Relaxed structures: R-3m Al4C3(0001) on P63mc GaN(0001)B

4 cells of Al4C3(0001) on 4 of GaN(0001)B, with [11-20] along [11-20]; the film is strained by −4.5% and −4.5% in the plane and +0.8% along its normal. The learned potential PET-MAD placed the film on the substrate, for up to three pairs of terminations. DFT then relaxed up to 6 Å on each side of the interface, with the rest of the substrate held and the rest of the film rigid, and the same atoms of each slab alone.

The interface (48 Al, 36 C, 36 Ga and 36 N atoms), relaxed in r2SCAN+rVV10:
156
Lattice="6.3647 0 0 3.1824 5.512 0 0 0 61.44" pbc="T T F"
N 3.184 5.51 6.692
Ga 1.424 0.818 7.793
Ga 4.944 0.817 7.793
Ga 3.183 3.868 7.79
N 3.182 1.832 8.219
Ga 6.364 3.672 8.391
N 6.365 1.86 8.672
N 4.795 4.577 8.671
N 7.934 4.577 8.671
Ga 3.182 1.835 10.364
Ga 6.365 1.818 10.598
Ga 4.758 4.6 10.598
Ga 7.971 4.6 10.598
N 1.62 0.933 11.16
N 4.744 0.933 11.159
N 3.182 3.638 11.159
N 6.364 3.672 11.2
Ga 1.591 0.919 13.123
Ga 4.774 0.919 13.123
Ga 3.182 3.675 13.123
Ga 6.365 3.675 13.123
N 3.182 1.837 13.762
N 6.365 1.837 13.762
N 4.774 4.593 13.762
N 7.956 4.593 13.762
Ga 3.182 1.837 15.714
Ga 6.365 1.837 15.714
Ga 4.774 4.593 15.714
Ga 7.956 4.593 15.714
N 1.591 0.919 16.353
N 4.774 0.919 16.353
N 3.182 3.675 16.353
N 6.365 3.675 16.353
Ga 1.591 0.919 18.306
Ga 4.774 0.919 18.306
Ga 3.182 3.675 18.306
Ga 6.365 3.675 18.306
N 3.182 1.837 18.945
N 6.365 1.837 18.945
N 4.774 4.593 18.945
N 7.956 4.593 18.945
Ga 3.182 1.837 20.897
Ga 6.365 1.837 20.897
Ga 4.774 4.593 20.897
Ga 7.956 4.593 20.897
N 1.591 0.919 21.536
N 4.774 0.919 21.536
N 3.182 3.675 21.536
N 6.365 3.675 21.536
Ga 1.591 0.919 23.489
Ga 4.774 0.919 23.489
Ga 3.182 3.675 23.489
Ga 6.365 3.675 23.489
N 3.182 1.837 24.128
N 6.365 1.837 24.128
N 4.774 4.593 24.128
N 7.956 4.593 24.128
Ga 3.178 1.835 26.082
Ga 6.369 1.835 26.082
Ga 4.774 4.598 26.082
Ga 7.956 4.593 26.07
N 1.591 0.919 26.703
N 4.774 0.913 26.71
N 3.177 3.678 26.71
N 6.37 3.678 26.71
Ga 1.591 0.919 28.662
Ga 4.774 0.901 28.669
Ga 3.167 3.684 28.669
Ga 6.38 3.684 28.668
N 3.18 1.836 29.279
N 6.368 1.836 29.279
N 4.774 4.597 29.279
Al 3.187 1.841 31.206
Al 6.362 1.841 31.206
Al 4.775 4.59 31.206
Al 7.957 4.594 31.474
C 1.591 0.919 31.913
C 4.773 0.938 31.893
C 3.198 3.666 31.893
C 6.349 3.666 31.893
Al 1.59 0.918 33.822
Al 4.772 0.931 33.813
Al 3.192 3.668 33.813
Al 6.352 3.668 33.813
C 3.183 1.838 34.846
C 6.361 1.838 34.846
C 4.772 4.591 34.846
C 7.955 4.593 34.835
Al 4.772 2.756 35.833
Al 7.955 2.76 35.827
Al 6.367 5.51 35.827
Al 9.543 5.51 35.827
C 3.182 0.001 37.752
C 6.364 0.001 37.752
C 4.773 2.756 37.752
C 7.956 2.756 37.752
Al 3.182 1.838 38.111
Al 6.364 1.838 38.111
Al 4.773 4.594 38.111
Al 7.955 4.594 38.111
Al 0 0.001 39.939
Al 3.182 0.001 39.939
Al 1.591 2.756 39.939
Al 4.773 2.756 39.939
C 3.182 1.838 40.3
C 6.364 1.838 40.3
C 4.773 4.594 40.3
C 7.956 4.594 40.3
Al 3.182 1.838 42.206
Al 6.365 1.838 42.206
Al 4.774 4.594 42.206
Al 7.956 4.594 42.206
C 0 0.001 43.208
C 3.183 0.001 43.208
C 1.591 2.757 43.208
C 4.774 2.757 43.208
Al 1.591 0.919 44.21
Al 4.774 0.919 44.21
Al 3.183 3.675 44.21
Al 6.365 3.675 44.21
C 1.591 0.919 46.116
C 4.773 0.919 46.116
C 3.182 3.675 46.116
C 6.364 3.675 46.116
Al 3.182 0 46.476
Al 6.364 0 46.476
Al 4.773 2.756 46.476
Al 7.955 2.756 46.476
Al 1.591 0.919 48.303
Al 4.773 0.919 48.303
Al 3.182 3.675 48.303
Al 6.364 3.675 48.303
C 3.182 0.001 48.664
C 6.364 0.001 48.664
C 4.773 2.756 48.664
C 7.956 2.756 48.664
Al 1.592 2.751 50.571
Al 4.774 2.751 50.571
Al 3.183 5.507 50.571
Al 6.365 5.507 50.571
C 1.591 0.914 51.559
C 4.774 0.914 51.559
C 3.182 3.67 51.559
C 6.365 3.67 51.559
Al 3.185 1.833 52.587
Al 6.367 1.833 52.587
Al 4.776 4.589 52.587
Al 7.958 4.589 52.587
C 3.181 1.832 54.514
C 6.363 1.832 54.514
C 4.772 4.588 54.514
C 7.954 4.588 54.514
Al 1.589 0.914 54.827
Al 4.772 0.914 54.827
Al 3.181 3.67 54.827
Al 6.363 3.67 54.827

The strained slab of R-3m Al4C3(0001) alone (48 Al and 36 C atoms), relaxed in r2SCAN+rVV10:
84
Lattice="6.3647 0 0 3.1824 5.512 0 0 0 38.4" pbc="T T F"
Al 3.179 1.839 7.604
Al 6.362 1.839 7.604
Al 4.77 4.595 7.604
Al 7.953 4.595 7.603
C 1.588 0.92 7.892
C 4.77 0.92 7.892
C 3.179 3.676 7.892
C 6.362 3.676 7.892
Al 1.588 0.92 9.819
Al 4.77 0.92 9.819
Al 3.179 3.676 9.819
Al 6.361 3.676 9.819
C 3.179 1.839 10.831
C 6.362 1.839 10.832
C 4.77 4.595 10.832
C 7.953 4.595 10.831
Al 3.179 0.001 11.834
Al 6.362 0.001 11.834
Al 4.77 2.757 11.834
Al 7.953 2.757 11.834
C 3.179 0.001 13.746
C 6.362 0.001 13.746
C 4.771 2.757 13.746
C 7.953 2.757 13.746
Al 3.179 1.839 14.107
Al 6.362 1.839 14.107
Al 4.77 4.595 14.107
Al 7.953 4.595 14.107
Al 3.18 0.001 15.934
Al 6.362 0.001 15.934
Al 4.771 2.757 15.934
Al 7.953 2.757 15.934
C 3.179 1.839 16.295
C 6.362 1.839 16.295
C 4.771 4.595 16.295
C 7.953 4.595 16.295
Al 3.18 1.839 18.201
Al 6.362 1.839 18.201
Al 4.771 4.595 18.201
Al 7.953 4.595 18.201
C 3.18 0.002 19.203
C 6.362 0.002 19.203
C 4.771 2.758 19.203
C 7.954 2.758 19.203
Al 1.589 0.92 20.205
Al 4.771 0.92 20.205
Al 3.18 3.676 20.205
Al 6.362 3.676 20.205
C 1.588 0.92 22.111
C 4.771 0.92 22.111
C 3.179 3.676 22.111
C 6.362 3.676 22.111
Al 3.179 0.001 22.471
Al 6.362 0.001 22.471
Al 4.77 2.757 22.471
Al 7.953 2.757 22.471
Al 1.588 0.92 24.298
Al 4.771 0.92 24.298
Al 3.18 3.676 24.298
Al 6.362 3.676 24.298
C 3.179 0.001 24.659
C 6.362 0.001 24.659
C 4.771 2.757 24.659
C 7.953 2.757 24.659
Al 1.589 2.752 26.566
Al 4.771 2.752 26.566
Al 3.18 5.508 26.566
Al 6.363 5.508 26.566
C 1.589 0.915 27.554
C 4.771 0.915 27.554
C 3.18 3.671 27.554
C 6.362 3.671 27.554
Al 3.182 1.834 28.582
Al 6.365 1.834 28.582
Al 4.773 4.59 28.582
Al 7.956 4.59 28.582
C 3.178 1.833 30.509
C 6.36 1.833 30.509
C 4.769 4.589 30.509
C 7.952 4.589 30.509
Al 1.587 0.915 30.822
Al 4.769 0.915 30.822
Al 3.178 3.671 30.822
Al 6.36 3.671 30.822

The interface (48 Al, 36 C, 36 Ga and 36 N atoms), relaxed in r2SCAN+rVV10:
156
Lattice="6.3647 0 0 3.1824 5.512 0 0 0 60.48" pbc="T T F"
Ga 3.228 1.865 6.904
Ga 6.317 1.863 6.906
Ga 4.772 4.534 6.905
N 1.591 0.916 7.181
N 4.772 0.914 7.201
N 3.172 3.68 7.199
N 6.371 3.676 7.199
Ga 4.773 0.88 9.132
Ga 3.151 3.691 9.132
Ga 6.397 3.692 9.132
Ga 1.591 0.917 9.255
N 3.186 1.838 9.801
N 6.36 1.838 9.8
N 4.773 4.587 9.8
N 7.956 4.591 9.824
Ga 3.182 1.837 11.754
Ga 6.365 1.837 11.754
Ga 4.774 4.593 11.754
Ga 7.956 4.593 11.754
N 1.591 0.919 12.393
N 4.774 0.919 12.393
N 3.182 3.675 12.393
N 6.365 3.675 12.393
Ga 1.591 0.919 14.346
Ga 4.774 0.919 14.346
Ga 3.182 3.675 14.346
Ga 6.365 3.675 14.346
N 3.182 1.837 14.985
N 6.365 1.837 14.985
N 4.774 4.593 14.985
N 7.956 4.593 14.985
Ga 3.182 1.837 16.937
Ga 6.365 1.837 16.937
Ga 4.774 4.593 16.937
Ga 7.956 4.593 16.937
N 1.591 0.919 17.576
N 4.774 0.919 17.576
N 3.182 3.675 17.576
N 6.365 3.675 17.576
Ga 1.591 0.919 19.528
Ga 4.774 0.919 19.528
Ga 3.182 3.675 19.528
Ga 6.365 3.675 19.528
N 3.182 1.837 20.168
N 6.365 1.837 20.168
N 4.774 4.593 20.168
N 7.956 4.593 20.168
Ga 3.182 1.837 22.12
Ga 6.365 1.837 22.12
Ga 4.774 4.593 22.12
Ga 7.956 4.593 22.12
N 1.591 0.919 22.759
N 4.774 0.919 22.759
N 3.182 3.675 22.759
N 6.365 3.675 22.759
Ga 1.593 0.921 24.718
Ga 4.761 0.92 24.705
Ga 3.176 3.665 24.705
Ga 6.39 3.69 24.684
N 6.349 1.857 25.298
N 4.781 4.572 25.298
N 3.183 1.839 25.391
N 7.972 4.604 25.387
Ga 6.321 1.922 27.212
Ga 4.822 4.517 27.212
Ga 3.191 1.845 27.369
Ga 7.992 4.617 27.367
N 1.531 0.887 27.724
N 4.809 0.958 28.043
N 3.231 3.689 28.043
N 6.398 3.697 27.973
Ga 0.761 0.443 29.352
Al 6.491 3.751 29.931
Al 4.779 0.985 30.048
Al 3.239 3.652 30.048
C 6.561 1.878 30.61
C 4.904 4.749 30.61
C 8.072 4.664 30.603
C 3.523 2.038 30.951
Al 1.947 1.128 31.139
Al 8.087 4.674 32.51
Al 6.34 1.937 32.553
Al 4.844 4.529 32.554
Al 3.481 2.014 32.795
C 1.74 1.009 33.496
C 6.478 3.745 33.575
C 4.938 0.987 33.701
C 3.32 3.79 33.701
Al 0.151 0.092 34.625
Al 3.311 0.06 34.601
Al 1.703 2.845 34.601
Al 4.958 2.867 34.68
C 0.146 0.089 36.54
C 3.328 0.089 36.54
C 1.737 2.845 36.54
C 4.919 2.845 36.54
Al 1.737 1.008 36.9
Al 4.919 1.008 36.9
Al 3.328 3.764 36.9
Al 6.51 3.764 36.9
Al 0.146 0.089 38.727
Al 3.328 0.089 38.727
Al 1.737 2.845 38.727
Al 4.919 2.845 38.727
C 1.737 1.008 39.088
C 4.919 1.008 39.088
C 3.328 3.764 39.088
C 6.51 3.764 39.088
Al 1.737 1.008 40.995
Al 4.92 1.008 40.995
Al 3.328 3.764 40.995
Al 6.511 3.764 40.995
C 0.146 0.089 41.996
C 3.329 0.089 41.996
C 1.737 2.845 41.996
C 4.92 2.845 41.996
Al 3.329 1.926 42.998
Al 6.511 1.926 42.998
Al 4.92 4.682 42.998
Al 8.102 4.682 42.998
C 3.328 1.926 44.905
C 6.51 1.926 44.905
C 4.919 4.682 44.905
C 8.101 4.682 44.905
Al 0.146 0.089 45.265
Al 3.328 0.089 45.265
Al 1.737 2.845 45.265
Al 4.919 2.845 45.265
Al 3.328 1.926 47.092
Al 6.51 1.926 47.092
Al 4.919 4.682 47.092
Al 8.102 4.682 47.092
C 0.146 0.089 47.453
C 3.328 0.089 47.453
C 1.737 2.845 47.453
C 4.919 2.845 47.453
Al 0.146 0.094 49.36
Al 3.329 0.094 49.36
Al 1.738 2.85 49.36
Al 4.92 2.85 49.36
C 3.328 1.931 50.347
C 6.511 1.931 50.347
C 4.919 4.687 50.347
C 8.102 4.687 50.347
Al 1.74 1.012 51.376
Al 4.922 1.012 51.376
Al 3.331 3.768 51.376
Al 6.513 3.768 51.376
C 1.735 1.013 53.303
C 4.918 1.013 53.303
C 3.326 3.769 53.303
C 6.509 3.769 53.303
Al 3.326 1.932 53.615
Al 6.509 1.932 53.615
Al 4.918 4.688 53.615
Al 8.1 4.688 53.615
